Relaxed point defects in O3ScZnCu (R3m)

Each is one defect in a periodic cell, named by the atoms that it adds and removes. Nearby atoms may have rearranged, and its site needn't be the most stable one. Unless it was free, the lattice is the bulk crystal's, which may come from another functional.

One O vacancy (Cu9O26Sc9Zn9, charge +2), loosely relaxed in r2SCAN:
53
Lattice="-1.6108 4.6498 -8.2815 -3.2215 3.7199 8.2815 4.8323 8.3697 0" pbc="T T T"
O -1.611 4.653 -8.276
O -1.598 6.56 -6.279
O -0.039 9.279 -6.282
O 1.609 12.092 -6.242
Zn -1.612 6.491 -4.319
Zn 0.016 9.302 -4.327
Zn 1.622 12.092 -4.27
O -0.019 5.563 -3.665
O -1.59 8.356 -3.719
O 1.602 8.373 -3.669
O -0.002 11.152 -3.716
O 3.234 11.156 -3.659
O 1.619 13.956 -3.661
Cu -1.465 8.364 -1.874
Cu -0.041 11.132 -1.882
Cu -0.097 5.523 -1.821
Cu 1.595 8.393 -1.825
Cu 3.226 11.247 -1.813
Cu 1.691 13.907 -1.815
O -1.596 8.448 -0.058
O -3.144 11.137 -0.064
O -0.07 11.123 -0.055
O -1.611 2.867 0.033
O -3.16 5.546 0.03
O -0.065 5.543 0.023
O 1.6 8.388 0.003
O -1.603 13.935 -0.003
Sc 0.152 3.639 0.814
Sc -1.607 6.675 0.819
Sc 1.464 12.009 0.813
Sc 1.621 6.512 0.987
Sc -3.224 9.306 1.045
Sc 3.223 9.3 1.013
Sc -0.005 14.879 1.01
Sc 0.007 9.304 1.077
Sc -1.608 12.097 1.074
O -3.177 7.431 1.996
O -0.037 7.416 1.995
O 1.614 10.287 2.018
O 0.045 12.996 2.018
O -1.617 10.229 2.067
Zn -3.238 7.441 3.959
Zn 0.017 7.441 3.952
Zn -1.617 10.221 4.046
Zn 1.612 10.201 3.986
Zn -0.021 13.028 3.986
O -1.61 6.528 4.556
O 0.005 9.279 4.607
O 1.553 12.052 4.626
Zn -1.64 4.629 4.737
Cu -1.544 6.633 6.402
Cu 0.014 9.269 6.451
Cu 1.484 12.018 6.475

One O vacancy (Cu9O26Sc9Zn9, charge +1, atomic moments summing to 0.5 μB), loosely relaxed in r2SCAN:
53
Lattice="-1.6108 4.6498 -8.2815 -3.2215 3.7199 8.2815 4.8323 8.3697 0" pbc="T T T"
O -1.599 6.526 -6.251
O -0.014 9.29 -6.252
O 1.615 12.093 -6.235
Zn -1.616 6.507 -4.281
Zn -0.008 9.293 -4.282
Zn 1.615 12.089 -4.267
O -0.012 5.57 -3.651
O -1.645 8.381 -3.715
O 1.609 8.371 -3.674
O -0.002 11.154 -3.681
O 3.225 11.16 -3.643
O 1.617 13.945 -3.642
Cu -1.653 8.397 -1.868
Cu -0.072 5.539 -1.803
Cu 1.607 8.379 -1.831
Cu -0.009 11.151 -1.839
Cu 3.226 11.238 -1.795
Cu 1.682 13.913 -1.794
O -1.615 2.85 0.048
O -3.174 5.549 0.049
O -0.05 5.553 0.039
O -1.608 8.398 -0.033
O 1.607 8.377 -0.005
O -3.193 11.149 -0.041
O -0.018 11.155 -0.009
O -1.609 13.945 -0.004
Sc 0.097 3.664 0.914
Sc -1.611 6.615 0.921
Sc 1.525 12.04 0.947
Sc 1.618 6.514 1.01
Sc -3.233 9.3 1.033
Sc 0.012 9.297 1.046
Sc 3.226 9.293 1.009
Sc -1.615 12.098 1.047
Sc -0.006 14.888 1.008
O -3.203 7.447 2.028
O -0.017 7.438 2.029
O 1.612 10.241 2.044
O 0.007 13.016 2.041
O -1.613 10.227 2.05
Zn -1.615 4.643 3.847
Zn -3.224 7.433 4
Zn -0.005 7.43 3.999
Zn -1.617 10.221 4.023
Zn 1.622 10.23 4.021
Zn 0.009 13.023 4.019
O -1.615 6.469 4.561
O 0.005 9.289 4.608
O 1.642 12.103 4.586
Cu -1.608 6.454 6.407
Cu 1.654 12.113 6.435
Cu 0.01 9.287 6.451
O -3.216 3.726 8.263

One Sc vacancy (Cu9O27Sc8Zn9, charge -3), loosely relaxed in r2SCAN:
53
Lattice="-1.6108 4.6498 -8.2815 -3.2215 3.7199 8.2815 4.8323 8.3697 0" pbc="T T T"
O 1.602 10.234 -8.255
O -1.826 6.632 -6.172
O 0.001 9.311 -6.203
O 1.607 12.091 -6.217
Zn -1.585 6.494 -4.317
Zn 0.012 9.286 -4.28
Zn 1.624 12.088 -4.296
O -1.611 8.371 -3.681
O 3.219 11.141 -3.67
O 0.011 11.156 -3.676
O 1.609 13.942 -3.67
O 0.011 5.57 -3.65
O 1.623 8.377 -3.63
Cu -1.526 8.335 -1.851
Cu 0.018 5.585 -1.802
Cu 1.626 8.379 -1.788
Cu 0.022 11.168 -1.84
Cu 3.194 11.156 -1.84
Cu 1.603 13.923 -1.839
O 1.606 3.012 -0.084
O -1.423 8.262 -0.08
O 4.632 8.262 -0.111
O 0.002 5.586 0.013
O 1.604 8.368 0.025
O 0.01 11.17 -0.035
O 3.2 11.174 -0.039
O 1.609 13.932 -0.037
Sc 0.034 3.654 0.999
Sc 1.605 6.511 0.989
Sc -1.652 6.577 1.001
Sc -0.085 9.304 1.006
Sc 3.3 9.306 0.989
Sc -1.652 12.018 1.004
Sc 1.61 12.092 1.025
Sc 0.044 14.953 0.988
O -1.616 4.649 2.017
O 1.609 10.231 2.017
O -0.002 13.024 2.015
O -3.225 7.197 2.111
O 0.007 7.44 2.08
O -1.397 10.357 2.132
Zn -1.603 4.637 3.938
Zn 1.613 10.209 3.936
Zn -0.006 13.012 3.934
Zn -3.214 7.443 3.972
Zn 0 7.44 4.003
Zn -1.603 10.223 3.996
O -1.6 6.483 4.6
O 1.612 12.077 4.555
O 0.022 9.289 4.652
Cu -1.594 6.585 6.429
Cu 1.512 12.03 6.393
Cu 0.019 9.301 6.494

One interstitial Sc atom (Cu9O27Sc10Zn9, charge +2, atomic moments summing to 0.7 μB), loosely relaxed in r2SCAN:
55
Lattice="-1.6108 4.6498 -8.2815 -3.2215 3.7199 8.2815 4.8323 8.3697 0" pbc="T T T"
O -1.592 6.489 -6.243
O 0.05 9.274 -6.228
O 1.617 12.096 -6.187
Zn -1.592 6.492 -4.257
Zn 0.068 9.241 -4.247
Zn 1.618 12.084 -4.205
O -1.609 8.362 -3.709
O -0.024 11.144 -3.727
O 3.238 11.143 -3.656
O 1.609 13.959 -3.662
O 0.02 5.579 -3.641
O 1.732 8.285 -3.488
Cu -1.605 8.433 -1.855
Cu -0.091 11.12 -1.869
Cu 0.022 5.574 -1.798
Cu 0.911 8.845 -1.807
Cu 3.227 11.13 -1.813
Cu 1.589 13.958 -1.822
Sc 3.185 7.453 -1.447
O 4.653 8.279 -0.166
O 3.208 5.799 -0.147
O 1.79 8.26 -0.145
O 1.59 2.778 -0.022
O 0.032 5.596 0.028
O -1.655 8.363 -0.025
O 3.219 11.133 0.013
O -0.007 11.179 -0.037
O 1.576 13.969 0.003
Sc -0.015 9.309 0.932
Sc -0.009 3.723 1.003
Sc -1.619 6.507 0.987
Sc -3.211 9.311 1.017
Sc -1.615 12.079 0.956
Sc 1.609 12.097 0.976
Sc 3.218 9.334 1.145
Sc 0.022 14.868 1.134
Sc 1.582 6.495 1.176
O -1.627 4.65 2.021
O -3.235 7.47 2.036
O -0.005 7.501 2.029
O -1.605 10.234 1.994
O 1.569 10.212 2.024
O -0.04 13.01 2.034
Zn -1.62 4.638 3.971
Zn -3.221 7.449 4.02
Zn -0.013 7.499 4.003
Zn -1.615 10.216 3.966
Zn 1.614 10.228 3.993
Zn 0.007 13.013 4.001
O -1.607 6.505 4.581
O 0 9.382 4.738
O 1.581 12.062 4.717
Cu -2.553 4.128 6.45
Cu -1.552 6.493 6.432
Cu 0.051 8.516 6.465

O in place of one Cu atom (Cu8O28Sc9Zn9, charge +1), loosely relaxed in r2SCAN:
54
Lattice="-1.6108 4.6498 -8.2815 -3.2215 3.7199 8.2815 4.8323 8.3697 0" pbc="T T T"
O -1.583 6.531 -6.286
O 1.661 12.094 -6.268
O 0.05 9.295 -6.232
Zn -1.743 6.621 -4.4
Zn -0.012 9.326 -4.306
Zn 1.603 12.08 -4.336
Zn 1.527 6.489 -4.224
O -0.268 5.485 -3.657
O -1.631 8.408 -3.653
O 3.184 11.104 -3.681
O 1.591 13.941 -3.683
O 1.563 8.341 -3.644
O -0.005 11.173 -3.645
O -0.76 5.312 -2.277
Cu -2.747 5.483 -1.89
Cu 1.604 8.431 -1.813
Cu -1.608 8.462 -1.824
Cu 0 11.135 -1.809
Cu 3.22 11.139 -1.847
O -3.153 5.575 -0.082
O -1.596 2.796 -0.032
O -1.577 8.404 -0.017
O 1.619 8.407 -0.004
O -3.172 11.165 -0.026
O 0.008 11.151 0.007
O -1.576 13.938 -0.021
O 0.044 5.607 0.096
Sc 0.029 3.785 0.939
Sc -1.533 6.501 0.975
Sc 1.607 6.502 0.977
Sc -3.201 9.304 1
Sc 3.24 9.308 1.007
Sc -1.589 12.096 1.033
Sc 1.64 12.095 1.003
Sc 0.037 14.882 0.964
Sc 0.02 9.308 1.057
O -1.605 4.644 2.036
O -3.202 7.444 2.017
O 0.038 13.033 2.023
O 0.03 7.475 2.067
O -1.636 10.221 2.111
O 1.637 10.248 2.066
Zn -3.26 7.343 3.935
Zn -1.646 4.656 3.963
Zn -0.013 7.429 3.996
Zn 1.565 10.211 4.018
Zn -0.036 12.97 3.965
O -1.636 6.51 4.626
O -0.075 9.294 4.631
O 1.592 12.08 4.624
Cu 1.625 12.138 6.449
Cu -1.573 6.48 6.452
Cu -0.02 9.281 6.456
O -3.201 3.733 8.252

O in place of one Zn atom (Cu9O28Sc9Zn8, charge -2), loosely relaxed in r2SCAN:
54
Lattice="-1.6108 4.6498 -8.2815 -3.2215 3.7199 8.2815 4.8323 8.3697 0" pbc="T T T"
O 1.583 12.086 -6.271
O -1.648 6.419 -6.219
O 0.068 9.359 -6.248
Zn -1.653 6.538 -4.262
Zn -0.03 9.322 -4.291
Zn 1.606 12.089 -4.312
Zn 1.573 6.537 -4.179
O -0.019 5.52 -3.677
O 1.663 8.425 -3.686
O 0.008 11.181 -3.676
O 3.196 11.166 -3.683
O 1.582 13.93 -3.69
O -1.222 8.159 -3.435
Cu 1.589 13.939 -1.852
Cu -0.027 5.537 -1.824
Cu 1.611 8.43 -1.839
Cu -0.015 11.129 -1.837
Cu 3.228 11.157 -1.833
Cu -1.419 8.297 -1.693
O -0.033 5.571 0.018
O 1.564 8.392 -0.002
O 4.822 8.37 0.014
O -0.062 11.116 -0.013
O 3.215 11.165 0.002
O 1.585 13.967 -0.032
O 1.543 2.797 0.091
O -1.635 8.436 0.092
Sc 1.535 12.065 0.909
Sc 1.587 6.511 0.966
Sc -1.638 6.575 0.971
Sc 3.205 9.301 0.984
Sc -1.659 12.092 1.007
Sc -0.019 14.88 1.008
Sc -3.264 9.32 1.071
Sc -0.023 9.305 1.117
Sc -0.063 3.743 1.188
O -1.848 4.757 1.959
O -3.254 7.432 2.044
O -0.015 7.423 2.049
O 1.605 10.262 2.025
O -0.031 13.019 1.991
O -1.634 10.258 2.098
O -0.905 4.238 2.973
Zn -3.174 7.355 4.019
Zn -0.053 7.389 4.035
Zn 1.644 10.343 4.004
Zn 0.088 13.02 3.964
O 0.026 9.31 4.551
O 1.559 12.092 4.685
O -1.607 6.616 4.759
Cu 0.018 9.319 6.4
Cu -1.667 6.59 6.547
Cu 1.559 12.106 6.473
O -0.014 9.309 8.233

O in place of one Zn atom (Cu9O28Sc9Zn8, charge -4), loosely relaxed in r2SCAN:
54
Lattice="-1.6108 4.6498 -8.2815 -3.2215 3.7199 8.2815 4.8323 8.3697 0" pbc="T T T"
O 0.023 9.361 -6.307
O 1.634 12.109 -6.274
O -1.585 6.584 -6.238
Zn -1.691 6.585 -4.281
Zn -0.099 9.307 -4.343
Zn 1.599 12.076 -4.33
O -0.04 5.541 -3.813
O 1.534 8.398 -3.793
O 0.008 11.159 -3.653
O 1.578 13.928 -3.658
O -1.583 8.357 -3.623
O 3.19 11.132 -3.649
Cu 0.073 5.604 -1.978
Cu 1.706 8.319 -1.923
Cu -1.716 8.494 -1.84
Cu 0.087 11.22 -1.791
Cu 3.147 11.218 -1.801
Cu 1.627 13.845 -1.812
O 0.102 5.641 -0.164
O 1.66 8.386 -0.079
O -1.611 2.816 0.021
O -3.204 5.583 0.008
O -1.586 8.447 -0.02
O -3.158 11.166 -0.018
O 0.092 11.219 0.046
O -4.731 8.445 0.068
Sc 0.022 3.774 0.939
Sc -1.556 6.517 0.92
Sc 1.658 6.545 0.931
Sc 0.082 9.345 0.985
Sc 3.263 9.336 0.966
Sc -1.535 12.153 0.978
Sc 0.04 14.908 0.95
Sc -3.181 9.335 1.057
Sc 1.693 12.151 1.516
O -1.376 4.802 1.857
O -3.152 7.434 2.029
O 0.056 7.438 1.967
O 1.669 10.049 2.023
O -1.544 10.279 2.03
O -0.133 13.177 2.008
O 1.759 12.185 3.49
Zn -0.05 7.322 3.929
Zn -3.195 7.313 3.984
Zn -1.587 10.233 4.003
Zn 1.573 10.431 4.232
Zn 0.167 12.874 4.269
O -0.016 9.187 4.474
O -1.613 6.515 4.657
O 0.641 11.471 5.79
Cu 0.002 9.397 6.346
Cu -2.68 4.08 6.444
Cu -1.566 6.379 6.444
O 0.021 9.346 8.195

O in place of one Zn atom (Cu9O28Sc9Zn8, charge -3, atomic moments summing to 1 μB), loosely relaxed in r2SCAN:
54
Lattice="-1.6108 4.6498 -8.2815 -3.2215 3.7199 8.2815 4.8323 8.3697 0" pbc="T T T"
O -1.578 6.569 -6.258
O 0.039 9.371 -6.293
O 1.671 12.13 -6.302
Zn 1.606 12.072 -4.353
Zn -1.707 6.57 -4.298
Zn -0.12 9.309 -4.328
O -0.063 5.536 -3.791
O 1.526 8.386 -3.785
O -1.6 8.341 -3.623
O 3.18 11.122 -3.638
O 0.015 11.164 -3.645
O 1.572 13.912 -3.647
Cu 0.027 5.603 -1.955
Cu 1.707 8.351 -1.917
Cu -1.697 8.469 -1.841
Cu 0.128 11.217 -1.783
Cu 3.127 11.237 -1.792
Cu 1.651 13.818 -1.799
O 0.101 5.651 -0.141
O 1.663 8.397 -0.073
O -1.605 2.848 0.03
O -3.182 5.574 0.021
O -4.693 8.475 -0.048
O -1.572 8.451 -0.023
O -3.146 11.178 -0.023
O 0.104 11.236 0.056
Sc -1.55 6.527 0.94
Sc 1.667 6.555 0.949
Sc 3.282 9.348 0.922
Sc 0.059 14.927 0.91
Sc 0.036 3.785 0.951
Sc -3.168 9.345 1.045
Sc 0.091 9.355 0.971
Sc -1.531 12.151 0.984
Sc 1.72 12.17 1.578
O -1.376 4.802 1.904
O -3.171 7.454 2.015
O 0.068 7.454 1.983
O 1.693 10.085 2.033
O -1.535 10.284 2.024
O -0.098 13.188 2.022
O 1.763 12.188 3.67
Zn -0.054 7.306 3.942
Zn -3.217 7.315 3.974
Zn -1.634 10.218 3.987
Zn 1.562 10.341 4.14
Zn 0.075 12.896 4.156
O -0.044 9.189 4.483
O -1.633 6.527 4.662
O 0.602 11.319 5.923
Cu -2.705 4.002 6.279
Cu 0.016 9.482 6.335
Cu -1.582 6.382 6.443
O 0.03 9.336 8.189

O in place of one Sc atom (Cu9O28Sc8Zn9, charge -3), loosely relaxed in r2SCAN:
54
Lattice="-1.6108 4.6498 -8.2815 -3.2215 3.7199 8.2815 4.8323 8.3697 0" pbc="T T T"
O 0.005 9.38 -6.232
O 1.616 12.158 -6.231
Zn -1.571 6.474 -4.383
Zn 0.028 9.31 -4.316
Zn 1.611 12.128 -4.32
Zn 0.013 3.65 -3.899
O -1.581 8.352 -3.754
O 0.014 5.568 -3.666
O 1.61 8.364 -3.657
O 0.02 11.174 -3.694
O 1.619 13.972 -3.668
O 3.135 11.107 -3.643
Cu -1.423 8.305 -1.938
Cu 0.036 11.204 -1.858
Cu 0.006 5.699 -1.814
Cu 1.609 8.386 -1.812
Cu 3.084 11.141 -1.828
Cu 1.616 13.996 -1.832
O -1.291 8.297 -0.181
O 4.499 8.289 -0.219
O 1.607 3.078 -0.094
O 0.022 11.237 -0.057
O -1.648 2.871 -0.044
O -3.222 5.638 -0.023
O -0.013 5.662 0
O 3.221 5.663 -0.001
O 1.601 8.421 0.007
Sc 0.033 3.716 0.982
Sc 1.602 6.572 0.964
Sc -1.652 6.669 0.996
Sc -0.071 9.37 0.975
Sc 3.285 9.365 0.953
Sc -1.647 12.089 0.976
Sc 1.607 12.157 1.029
Sc 0.035 15.034 0.974
O -3.228 7.984 1.579
O -1.583 4.692 1.977
O 1.609 10.284 2.001
O -0.035 13.064 1.979
O -0.225 2.038 2.066
O -0.004 7.508 2.074
O -1.389 10.427 2.095
O -3.232 6.8 2.488
Zn -1.566 4.625 3.89
Zn -1.613 10.22 3.94
Zn 1.623 10.228 3.915
Zn -0.038 13.003 3.885
Zn 0.022 7.472 3.99
O 1.615 12.116 4.478
O -1.507 6.44 4.634
O 0.02 9.321 4.626
Cu 1.442 12.037 6.303
Cu -1.507 6.569 6.446
Cu 0.015 9.383 6.467

O in place of one Sc atom (Cu9O28Sc8Zn9, charge -5), loosely relaxed in r2SCAN:
54
Lattice="-1.6108 4.6498 -8.2815 -3.2215 3.7199 8.2815 4.8323 8.3697 0" pbc="T T T"
O 0.011 9.315 -6.325
O -1.672 4.611 -5.515
Zn -1.543 6.389 -4.391
Zn 0.026 9.331 -4.409
Zn 1.723 12.147 -4.349
O -1.566 8.382 -3.753
O 0.152 5.647 -3.689
O 1.633 8.414 -3.684
O 0.052 11.182 -3.717
O 3.256 11.072 -3.594
O 1.569 14.013 -3.599
Cu 0.131 5.641 -1.894
Cu -1.489 8.416 -1.938
Cu 0.036 11.186 -1.884
Cu 1.67 8.477 -1.84
Cu 3.192 10.993 -1.797
Cu 1.455 14.018 -1.8
O -1.393 8.344 -0.168
O -0.017 5.578 -0.123
O 0.056 11.202 -0.073
O 4.648 8.273 -0.023
O 1.659 8.451 -0.035
O 3.197 11.114 -0.021
O -1.513 13.969 -0.028
O 1.547 13.962 -0.02
Sc 0.055 3.692 0.843
Sc 1.627 6.524 0.772
Sc -1.611 6.582 0.842
Sc -0.022 9.319 0.953
Sc -1.61 12.074 0.959
Sc 1.658 12.119 0.995
Sc 3.426 9.259 1.278
Sc 0.068 15.09 1.286
O -1.563 4.673 1.908
O 0.012 7.454 1.949
O 2.867 7.262 2.036
O 1.625 10.254 2.043
O 0.025 13.028 2.04
O -0.261 2.33 2.135
O -2.942 6.963 2.136
O -1.352 10.386 2.067
Zn -1.545 4.67 3.825
Zn 0.045 7.428 3.863
Zn -3.289 7.529 3.895
Zn -1.509 10.274 3.929
Zn 1.635 10.269 3.953
Zn 0.058 13.003 3.95
O -1.565 6.516 4.528
O 0.062 9.274 4.599
O 1.687 12.122 4.608
Cu -1.494 6.589 6.342
Cu 0.128 9.289 6.446
Cu 1.55 12.046 6.468
O -1.529 6.742 8.109

O in place of one Sc atom (Cu9O28Sc8Zn9, charge -4, atomic moments summing to 0.9 μB), loosely relaxed in r2SCAN:
54
Lattice="-1.6108 4.6498 -8.2815 -3.2215 3.7199 8.2815 4.8323 8.3697 0" pbc="T T T"
O 0.025 9.339 -6.307
O 1.332 11.947 -6.2
O -1.757 4.549 -5.601
Zn -1.588 6.453 -4.359
Zn 0.026 9.313 -4.389
Zn 1.677 12.116 -4.276
O 0.071 5.605 -3.725
O -1.579 8.393 -3.737
O 1.629 8.394 -3.678
O 0.031 11.165 -3.704
O 3.244 11.086 -3.621
O 1.571 13.988 -3.627
Cu 0.105 5.636 -1.91
Cu -1.498 8.419 -1.918
Cu 0.029 11.171 -1.87
Cu 1.667 8.444 -1.834
Cu 3.196 11.027 -1.814
Cu 1.489 13.994 -1.819
O -1.37 8.334 -0.152
O 0.027 5.601 -0.122
O 4.663 8.283 -0.054
O 0.064 11.204 -0.062
O 1.68 8.439 -0.023
O 3.214 11.131 -0.028
O -1.52 13.988 -0.022
O 1.575 13.97 -0.032
Sc 1.627 6.523 0.82
Sc 0.073 3.707 0.862
Sc -1.588 6.587 0.855
Sc -0.018 9.327 0.965
Sc -1.601 12.068 0.963
Sc 1.658 12.124 0.999
Sc 3.41 9.299 1.178
Sc 0.092 15.053 1.177
O -1.56 4.686 1.921
O 0.04 7.448 1.972
O 1.645 10.261 2.035
O 0.039 13.046 2.036
O -0.209 2.278 2.119
O -2.961 7.066 2.115
O -1.349 10.388 2.077
Zn -1.553 4.673 3.833
Zn 0.038 7.441 3.889
Zn -3.246 7.461 3.928
Zn -1.553 10.25 3.934
Zn 1.62 10.267 3.947
Zn 0.042 12.994 3.947
O -1.56 6.508 4.546
O 0.044 9.286 4.603
O 1.681 12.121 4.586
Cu -1.504 6.571 6.366
Cu 0.095 9.308 6.448
Cu 1.574 12.067 6.441
O -1.53 6.743 8.131

Cu in place of one O atom (Cu10O26Sc9Zn9, charge +3), loosely relaxed in r2SCAN:
54
Lattice="-1.6108 4.6498 -8.2815 -3.2215 3.7199 8.2815 4.8323 8.3697 0" pbc="T T T"
O 0.044 9.359 -6.266
O 1.64 12.134 -6.305
O -1.56 6.533 -6.211
Zn 1.575 12.088 -4.379
Zn -1.762 6.63 -4.326
Zn 0.033 9.391 -4.328
O -1.574 8.423 -3.687
O 1.6 8.395 -3.68
O 3.138 11.088 -3.717
O -0.018 11.212 -3.674
O 1.653 13.921 -3.674
Cu -1.553 8.401 -1.858
Cu 1.718 8.459 -1.854
Cu 3.042 10.871 -1.885
Cu 0.207 6.651 -1.796
Cu 0.031 11.201 -1.843
Cu 1.733 13.909 -1.845
Cu -0.757 4.485 -1.484
O -1.551 2.87 -0.078
O 0.016 5.621 -0.105
O 1.583 2.854 -0.031
O -3.169 5.622 -0.038
O -1.584 8.407 -0.048
O 1.648 8.431 -0.048
O 0.031 11.189 -0.035
Sc -3.202 9.345 0.935
Sc -1.591 12.141 0.907
Sc 0.008 14.92 0.908
Sc -1.592 6.565 1.013
Sc 1.648 6.557 0.985
Sc 0.032 9.344 0.979
Sc 3.252 9.338 0.98
Sc 1.626 12.129 0.988
Sc 0.053 3.756 1.116
O -1.582 4.703 2.045
O -3.22 7.506 2.023
O 0.028 7.475 2
O -1.617 10.272 2
O 1.654 10.267 2.018
O 0.012 13.067 1.969
Zn -3.299 7.19 3.877
Zn -0.009 7.457 3.947
Zn -1.406 10.369 3.864
Zn 0.024 12.96 3.885
Zn -1.605 4.703 4.001
Zn 1.65 10.223 3.966
O -1.647 6.586 4.61
O 0.001 9.316 4.569
O 1.634 12.09 4.578
Cu -1.72 6.657 6.442
Cu -0.078 9.37 6.398
Cu 1.599 12.146 6.416
O -3.206 3.783 8.228
O -0.003 9.355 8.207

Cu in place of one O atom (Cu10O26Sc9Zn9, charge -1), relaxed in r2SCAN:
54
Lattice="-1.6108 4.6498 -8.2815 -3.2215 3.7199 8.2815 4.8323 8.3697 0" pbc="T T T"
O -0.013 9.321 -6.259
O 1.61 12.063 -6.265
O -1.606 6.544 -6.164
Zn -0.009 9.257 -4.261
Zn 1.647 12.066 -4.288
Zn -1.462 6.545 -4.157
Zn 1.349 6.341 -4.119
O 3.274 11.154 -3.751
O 1.653 13.964 -3.769
O 1.701 8.394 -3.703
O -1.756 8.533 -3.689
O 0.017 11.163 -3.693
Cu -0.095 7.258 -2.332
Cu 0.229 4.998 -2.045
Cu 3.415 11.178 -1.884
Cu 1.657 13.979 -1.928
Cu 1.843 8.545 -1.835
Cu -1.885 8.706 -1.814
Cu -0.056 11.116 -1.849
O 0.026 5.554 -0.128
O 1.596 13.98 -0.105
O 0.004 0.03 0.017
O -1.651 8.446 0.008
O 1.643 8.422 -0.004
O -3.194 11.122 0.032
O -0.047 11.128 -0.021
O 3.241 11.107 -0.042
Sc 0.01 3.725 0.939
Sc -1.607 6.522 0.896
Sc 1.608 6.502 0.932
Sc 1.611 12.085 0.874
Sc 0.01 14.888 0.989
Sc -3.223 9.303 1.111
Sc -0.011 9.306 1.055
Sc 3.23 9.308 1.081
Sc -1.622 12.079 1.055
O -1.64 4.66 1.889
O -0.001 7.414 1.976
O 1.602 10.276 2.03
O 0.044 13.017 1.961
O -3.202 7.409 2.065
O -1.618 10.227 2.146
Zn -1.721 4.648 3.815
Zn 0.042 13.032 3.911
Zn -0.027 7.389 3.969
Zn 1.578 10.216 4.008
Zn -3.128 7.591 4.118
O -1.576 6.403 4.575
O -0.043 9.274 4.557
O 1.593 12.068 4.62
Cu -0.107 9.222 6.409
Cu -1.683 6.474 6.454
Cu 1.631 12.177 6.465
O 0.001 9.278 8.24

Cu in place of one O atom (Cu10O26Sc9Zn9, charge -3), loosely relaxed in r2SCAN:
54
Lattice="-1.6108 4.6498 -8.2815 -3.2215 3.7199 8.2815 4.8323 8.3697 0" pbc="T T T"
O -1.615 6.464 -6.268
O 0.12 9.229 -6.197
O 1.666 12.122 -6.25
Zn -1.308 6.498 -4.25
Zn 1.73 12.156 -4.286
Zn 0.023 9.245 -4.197
O 1.705 8.34 -3.752
O 0.077 11.202 -3.794
O 3.323 11.174 -3.793
O 1.678 14.029 -3.796
O -1.612 8.406 -3.67
Cu 0.363 5.789 -2.731
Cu 0.159 11.257 -1.959
Cu 1.538 8.064 -1.9
Cu 3.32 11.191 -1.909
Cu 1.68 14.028 -1.912
Cu 1.017 3.619 -1.824
Cu -1.178 7.453 -1.824
Cu -0.949 5.042 -1.169
O 0.036 11.184 -0.152
O 1.57 2.798 -0.06
O -1.624 8.329 -0.051
O 3.161 5.643 -0.048
O 1.632 8.29 -0.048
O 3.205 11.126 -0.042
O 1.584 13.958 -0.042
O 0.032 5.604 0.401
Sc 0.004 9.279 0.841
Sc -1.63 12.104 0.841
Sc -3.206 9.31 0.886
Sc 3.226 9.3 0.964
Sc 1.611 12.091 0.961
Sc 0.002 14.884 0.963
Sc 0.033 3.701 1.103
Sc -1.611 6.55 1.123
Sc 1.613 6.515 1.168
O -1.542 10.271 1.828
O 1.591 10.22 1.944
O -0.019 13.01 1.941
O -3.272 7.465 2.017
O -1.71 4.589 2.064
O 0.003 7.585 2.091
Zn -1.719 10.172 3.731
Zn 1.648 10.235 3.903
Zn 0.026 13.049 3.901
Zn -3.089 7.712 4.033
Zn -1.587 4.665 4.074
Zn -0.036 7.484 4.089
O 0.019 9.393 4.535
O -1.585 6.493 4.606
O 1.589 12.075 4.558
Cu -0.274 9.396 6.385
Cu 1.511 12.022 6.388
O 1.599 12.084 8.203

Cu in place of one O atom (Cu10O26Sc9Zn9, charge -2, atomic moments summing to 0.8 μB), loosely relaxed in r2SCAN:
54
Lattice="-1.6108 4.6498 -8.2815 -3.2215 3.7199 8.2815 4.8323 8.3697 0" pbc="T T T"
O -1.606 6.45 -6.273
O 1.653 12.116 -6.259
O 0.118 9.246 -6.197
Zn 0.074 4.026 -4.259
Zn -1.304 6.427 -4.273
Zn 1.704 12.141 -4.295
Zn 0.028 9.249 -4.21
O 1.7 8.331 -3.753
O 0.054 11.188 -3.778
O 3.31 11.175 -3.774
O 1.675 14.016 -3.775
O -1.588 8.34 -3.685
Cu 0.402 5.816 -2.689
Cu 1.584 8.114 -1.908
Cu 0.135 11.237 -1.948
Cu 3.318 11.153 -1.9
Cu 1.649 14.043 -1.901
Cu 1.049 3.569 -1.843
Cu -1.221 7.525 -1.844
Cu -0.993 5.014 -1.198
O 1.554 2.826 -0.061
O 3.17 5.639 -0.063
O -1.607 8.298 -0.053
O 1.632 8.3 -0.065
O 0.044 11.188 -0.142
O -3.214 5.596 -0.038
O 3.228 11.153 -0.039
O 0.004 5.594 0.37
Sc 0.008 9.282 0.844
Sc -1.625 12.105 0.84
Sc -3.207 9.31 0.857
Sc 3.231 9.302 0.961
Sc 1.617 12.094 0.975
Sc 0.005 14.888 0.963
Sc 0.032 3.708 1.148
Sc 1.607 6.511 1.127
Sc -1.608 6.545 1.172
O -1.551 10.266 1.819
O 1.599 10.219 1.947
O -0.015 13.017 1.944
O -3.276 7.48 2.018
O -1.698 4.596 2.105
O 0.014 7.575 2.094
Zn -1.72 10.172 3.72
Zn 1.652 10.239 3.905
Zn 0.033 13.048 3.902
Zn -1.568 4.673 4.113
Zn -0.03 7.485 4.079
O 0.006 9.394 4.532
O -1.626 6.539 4.597
O 1.602 12.081 4.561
Cu -0.227 9.406 6.377
Cu 1.509 12.023 6.387
O 1.598 12.082 8.199
